Relaxed surfaces of Ge3Si (I-42d)

Miller indices refer to the conventional cell with roughly a = 5.6 Å, c = 11.2 Å. A slab's termination, or an adsorbate's site, needn't be the most stable one. Unless it was free, the lattice is the bulk crystal's, which may come from another functional.

A (001) slab (18 Ge and 6 Si atoms), relaxed in r2SCAN with the first 12 atoms held:
24
Lattice="5.6082 0 0 0 5.6082 0 0 0 29.3185" pbc="T T F"
Si 2.804 0 11.155
Ge 0 2.804 11.155
Ge 4.206 1.358 12.557
Ge 1.402 4.25 12.557
Si 0 0 13.958
Ge 2.804 2.804 13.958
Ge 1.358 1.402 15.36
Ge 4.25 4.206 15.36
Ge 2.804 0 16.762
Si 0 2.804 16.762
Ge 4.206 1.446 18.163
Ge 1.402 4.162 18.163
Ge 4.587 1.796 6.708
Ge 0.747 3.477 7.494
Ge 5.547 0.052 8.285
Si 2.895 2.719 8.289
Ge 1.465 1.35 9.731
Ge 4.104 4.218 9.739
Si 2.787 2.863 19.579
Ge 0.059 5.595 19.588
Ge 1.427 1.446 21.023
Ge 4.251 4.097 21.047
Si 3.564 0.652 21.752
Ge 5.215 2.319 22.586

A (101) slab (36 Ge and 12 Si atoms), relaxed in r2SCAN:
48
Lattice="5.6082 0 0 0 12.5377 0 0 0 28.9476" pbc="T T F"
Ge 4.716 11.249 7.031
Ge 4.288 6.752 7.822
Ge 5.311 9.054 8.033
Ge 1.053 0.335 8.144
Ge 1.792 2.759 8.225
Si 0.154 4.741 8.763
Si 2.956 11.401 8.769
Ge 4.07 3.109 9.434
Ge 1.701 9.401 9.384
Si 3.01 7.421 9.907
Si 5.54 1.282 10.107
Ge 1.456 5.634 10.615
Ge 4.223 11.914 10.739
Ge 0.091 10.002 11.28
Ge 2.826 3.786 11.432
Ge 4.204 8.125 11.894
Ge 1.356 1.901 11.977
Ge 0.061 6.278 12.532
Ge 2.815 0.006 12.638
Ge 4.301 4.379 13.279
Ge 1.425 10.629 13.272
Si 2.85 8.774 13.809
Si 0.044 2.49 13.879
Ge 1.478 6.893 14.427
Ge 4.282 0.626 14.521
Si 2.848 5.029 15.068
Si 0.046 11.283 15.139
Ge 1.497 3.14 15.668
Ge 4.229 9.428 15.676
Ge 0.011 7.513 16.309
Ge 2.865 1.241 16.416
Ge 4.16 5.619 16.97
Ge 1.4 11.932 17.054
Ge 0.022 3.733 17.515
Ge 2.895 10.055 17.667
Ge 1.419 8.143 18.209
Ge 4.261 1.885 18.333
Si 2.736 6.237 18.841
Si 0.206 0.098 19.04
Ge 1.266 4.41 19.513
Ge 4.505 10.656 19.563
Si 2.958 2.778 20.185
Si 0.152 8.655 20.179
Ge 4.596 4.76 20.723
Ge 3.857 7.185 20.803
Ge 2.507 11.003 20.915
Ge 1.484 0.767 21.126
Ge 1.912 8.808 21.917

A (112) slab (24 Ge and 8 Si atoms), relaxed in r2SCAN with the first 16 atoms held:
32
Lattice="6.8674 0 0 0 7.9312 0 0 0 24.4477" pbc="T T F"
Ge 1.161 2.014 10.188
Ge 4.559 3.997 10.239
Ge 1.125 5.917 10.239
Ge 4.595 7.9 10.188
Ge 2.288 0 11.023
Ge 5.721 1.983 11.023
Si 2.288 3.966 11.023
Si 5.721 5.948 11.023
Ge 2.305 3.934 13.425
Ge 5.739 5.98 13.425
Ge 2.269 0.031 13.476
Ge 5.703 1.952 13.476
Si 6.865 0 14.26
Si 3.431 1.983 14.26
Ge 6.865 3.966 14.26
Ge 3.431 5.948 14.26
Ge 0.013 3.957 6.559
Ge 3.446 5.957 6.559
Ge 3.466 2.004 7.514
Ge 0.032 7.91 7.514
Si 1.085 2.118 7.746
Ge 4.679 4.104 7.717
Ge 1.246 5.81 7.717
Si 4.518 7.796 7.746
Ge 6.774 0.09 16.698
Ge 3.34 1.893 16.698
Ge 6.859 3.845 16.78
Ge 3.425 6.069 16.78
Si 4.478 3.948 16.924
Si 1.044 5.966 16.924
Ge 4.58 0.059 17.892
Ge 1.146 1.923 17.892

A (100) slab (24 Ge and 8 Si atoms), relaxed in r2SCAN:
32
Lattice="5.6082 0 0 0 11.2134 0 0 0 25.1164" pbc="T T F"
Ge 1.258 9.195 6.93
Ge 5.261 7.319 7.642
Ge 2.334 3.389 7.985
Si 3.05 8.285 8.399
Si 0.445 5.212 8.498
Ge 0.452 10.804 8.607
Ge 4.127 4.218 9.63
Ge 1.426 1.622 9.651
Ge 1.538 7.02 9.796
Ge 4.155 9.894 9.795
Si 2.746 0.124 11.109
Si 5.489 2.842 11.084
Ge 2.891 5.59 11.243
Ge 0.087 8.462 11.182
Ge 4.16 1.462 12.493
Ge 1.293 4.25 12.525
Ge 4.252 7.069 12.623
Ge 1.511 9.856 12.592
Ge 2.717 2.855 13.934
Ge 5.521 11.196 13.873
Si 0.058 5.731 14.008
Si 2.923 8.449 14.032
Ge 1.266 1.414 15.32
Ge 4.258 4.287 15.321
Ge 1.378 7.229 15.465
Ge 4.286 9.824 15.486
Ge 2.352 5.197 16.51
Si 2.359 10.819 16.619
Si 5.363 2.678 16.718
Ge 0.47 8.995 17.131
Ge 3.151 1.712 17.475
Ge 1.546 3.588 18.187

A (116) slab (42 Ge and 14 Si atoms), relaxed in r2SCAN with the first 20 atoms held:
56
Lattice="7.9312 0 0 0 13.1518 0 0 0 25.734" pbc="T T F"
Ge 5.917 4.211 10.74
Ge 3.997 10.787 10.74
Ge 2.014 4.155 10.767
Ge 7.9 10.73 10.767
Ge 0 4.78 12.022
Si 3.966 4.78 12.022
Ge 1.983 11.356 12.022
Si 5.948 11.356 12.022
Ge 1.952 0.624 12.431
Ge 0.031 7.2 12.431
Ge 5.98 0.567 12.458
Ge 3.934 7.143 12.458
Si 0 1.193 13.712
Ge 3.966 1.193 13.712
Si 1.983 7.769 13.712
Ge 5.948 7.769 13.712
Ge 3.997 3.613 14.122
Ge 7.9 3.556 14.148
Ge 2.014 10.132 14.148
Ge 5.917 10.188 14.122
Ge 4.651 2.406 6.955
Ge 7.828 4.917 7.118
Ge 5.873 10.321 7.332
Si 6.977 2.766 7.636
Ge 4.073 4.559 7.893
Ge 1.979 10.516 8.183
Ge 1.889 5.445 8.55
Si 4.08 11.666 8.518
Ge 7.742 11.664 8.469
Si 6.04 5.657 8.6
Ge 0.043 1.023 8.922
Ge 3.974 0.998 8.937
Ge 5.977 8.091 8.957
Ge 1.966 7.994 9.105
Si 2.002 1.72 10.22
Ge 5.945 1.713 10.287
Ge 4.018 8.385 10.383
Si 7.893 8.389 10.369
Ge 0.009 10.818 15.297
Si 3.955 10.72 15.362
Si 5.916 4.084 15.53
Ge 1.98 4.175 15.487
Ge 3.952 13.052 15.739
Ge 0.057 0.057 15.805
Ge 5.814 6.578 15.993
Ge 2.061 6.714 15.953
Si 7.867 7.61 16.692
Ge 2.931 2.429 17.092
Si 2.025 0.18 17.185
Ge 5.936 0.299 17.156
Ge 3.94 7.206 17.603
Ge 3.818 9.813 17.607
Ge 0.044 9.884 17.599
Ge 5.366 2.825 17.738
Si 5.851 11.037 17.81
Ge 1.991 11.185 18.727

A (114) slab (30 Ge and 10 Si atoms), relaxed in r2SCAN with the first 16 atoms held:
40
Lattice="7.9312 0 0 3.9656 9.7128 0 0 0 24.2372" pbc="T T F"
Ge 1.983 -0.001 10.402
Si 5.948 -0.001 10.402
Ge 5.98 2.402 10.42
Ge 1.952 2.453 10.384
Ge 3.966 3.236 11.546
Si 7.931 3.236 11.546
Ge 3.997 5.69 11.528
Ge 7.9 5.639 11.564
Si 5.948 6.474 12.691
Ge 9.914 6.474 12.691
Ge 5.98 8.877 12.709
Ge 9.883 8.927 12.673
Ge 7.962 2.452 13.817
Ge 3.966 9.711 13.835
Si 7.931 9.711 13.835
Ge 3.934 2.401 13.853
Ge 3.896 2.528 6.619
Ge 4.655 9.619 6.911
Si 3.002 0.536 7.516
Ge 7.941 2.168 7.491
Ge 5.892 5.733 7.668
Ge 5.812 3.243 8.085
Si 2.046 3.256 8.057
Ge 9.936 5.567 8.6
Ge 7.744 6.444 9.179
Si 4.109 6.466 9.204
Ge 3.956 8.883 9.246
Ge 7.975 8.905 9.212
Si 1.953 3.161 15.045
Ge 5.966 3.179 15.035
Ge 6.076 5.678 15.003
Ge 9.764 5.601 15.07
Si 3.942 6.499 15.596
Ge 8.008 8.904 16.119
Ge 3.971 8.789 16.197
Ge 7.907 6.395 16.601
Ge 1.984 0.439 16.715
Si 6.041 0.419 16.7
Ge 1.308 2.638 17.384
Ge 6.593 2.583 17.415

A (211) slab (60 Ge and 20 Si atoms), relaxed in r2SCAN with the first 30 atoms held:
80
Lattice="10.4912 0 0 0.0032 13.7348 0 0 0 26.138" pbc="T T F"
Ge 2.284 4.597 10.908
Ge 2.286 11.464 10.908
Si 8.244 3.434 11.233
Si 8.245 10.302 11.233
Ge 8.982 5.705 11.501
Ge 8.983 12.573 11.501
Si 4.497 4.579 11.845
Si 4.499 11.446 11.845
Ge 5.211 6.85 12.17
Ge 5.213 13.717 12.17
Ge 0.75 5.723 12.457
Ge 0.752 12.591 12.457
Ge 1.51 1.163 12.802
Ge 1.512 8.031 12.802
Ge 7.493 0.001 13.069
Ge 7.495 6.868 13.069
Ge 8.279 2.308 13.356
Ge 8.28 9.175 13.356
Si 3.747 1.145 13.681
Si 3.748 8.013 13.681
Ge 4.485 3.416 13.948
Ge 4.486 10.284 13.948
Si 0 2.29 14.293
Si 0.002 9.157 14.293
Ge 0.714 4.561 14.618
Ge 0.716 11.428 14.618
Ge 6.745 3.435 14.905
Ge 6.746 10.302 14.905
Ge 7.506 5.742 15.249
Ge 7.508 12.609 15.249
Si 2.267 9.495 7.245
Ge 3.656 3.675 7.277
Ge 8.869 3.426 7.425
Ge 10.314 10.094 7.389
Ge 6.176 11.123 7.844
Ge 3.691 11.177 7.883
Ge 6.284 4.25 8.012
Ge 10.341 5.199 8.312
Ge 0.108 12.264 8.385
Si 2.305 5.421 8.646
Si 2.356 12.921 8.754
Ge 6.671 13.311 8.843
Ge 3.059 1.538 8.891
Ge 6.732 6.461 8.891
Ge 2.878 7.85 8.903
Si 9.032 6.912 9.375
Si 8.978 13.731 9.363
Ge 9.658 2.34 9.642
Ge 9.746 9.212 9.682
Ge 5.153 8.006 9.943
Ge 5.225 1.183 10.007
Ge 6.013 10.349 10.293
Ge 6.049 3.479 10.386
Ge 1.48 2.312 10.608
Ge 1.522 9.09 10.604
Ge 3.001 4.584 15.476
Ge 3.011 11.403 15.635
Ge 3.759 6.861 15.818
Ge 3.721 0.079 15.9
Si 9.717 5.766 16.096
Si 9.716 12.572 16.186
Ge 0.186 1.101 16.439
Ge 10.476 8.038 16.409
Si 5.983 6.673 16.821
Si 5.977 13.65 16.787
Ge 6.686 2.256 17.099
Ge 6.628 8.992 17.078
Ge 9.079 2.616 17.504
Ge 2.172 7.746 17.531
Ge 8.93 9.592 17.532
Ge 2.335 1.055 17.804
Ge 3.03 3.592 17.769
Ge 2.793 10.368 18.013
Si 5.19 10.663 17.951
Si 5.438 4.065 18.115
Si 1.453 5.462 18.218
Ge 9.469 4.896 18.366
Ge 9.1 11.786 18.44
Ge 6.533 12.406 18.794
Ge 6.813 5.804 19.044

A (102) slab (36 Ge and 12 Si atoms), relaxed in r2SCAN:
48
Lattice="5.6082 0 0 0 15.8603 0 0 0 23.8751" pbc="T T F"
Ge 4.073 2.048 6.643
Ge 4.141 5.95 6.666
Ge 4.103 9.856 6.74
Ge 4.039 13.882 6.717
Ge 5.269 0.037 7.435
Si 5.27 3.979 7.443
Si 5.287 7.901 7.478
Ge 5.287 11.887 7.474
Ge 2.933 1.98 8.914
Ge 2.932 5.936 8.892
Ge 1.537 7.962 8.921
Si 2.935 9.912 8.886
Si 2.934 13.887 8.908
Ge 1.469 3.96 8.968
Ge 1.587 11.898 8.959
Ge 1.517 15.828 9.003
Ge 4.348 1.983 10.933
Ge 4.303 5.907 10.937
Ge 0.094 7.925 10.948
Ge 4.251 9.91 10.901
Ge 0.093 11.895 10.948
Ge 4.297 13.915 10.895
Si 0.104 0.003 10.974
Si 0.107 3.962 10.974
Ge 2.898 1.985 12.927
Ge 1.499 4.003 12.938
Si 2.911 5.948 12.901
Ge 1.544 7.927 12.942
Si 2.908 9.907 12.901
Ge 2.897 13.875 12.927
Ge 1.447 0 12.974
Ge 1.493 11.855 12.98
Ge 4.273 5.95 14.907
Ge 4.321 9.943 14.872
Ge 4.391 13.872 14.916
Ge 4.341 1.948 14.954
Ge 0.128 3.974 14.983
Ge 0.129 7.93 14.961
Si 0.13 11.883 14.967
Si 0.131 15.858 14.989
Si 2.483 2.01 16.397
Si 2.466 5.931 16.432
Ge 2.465 9.873 16.44
Ge 2.483 13.883 16.401
Ge 1.299 0.054 17.135
Ge 1.337 3.96 17.21
Ge 1.268 7.862 17.233
Ge 1.235 11.889 17.158
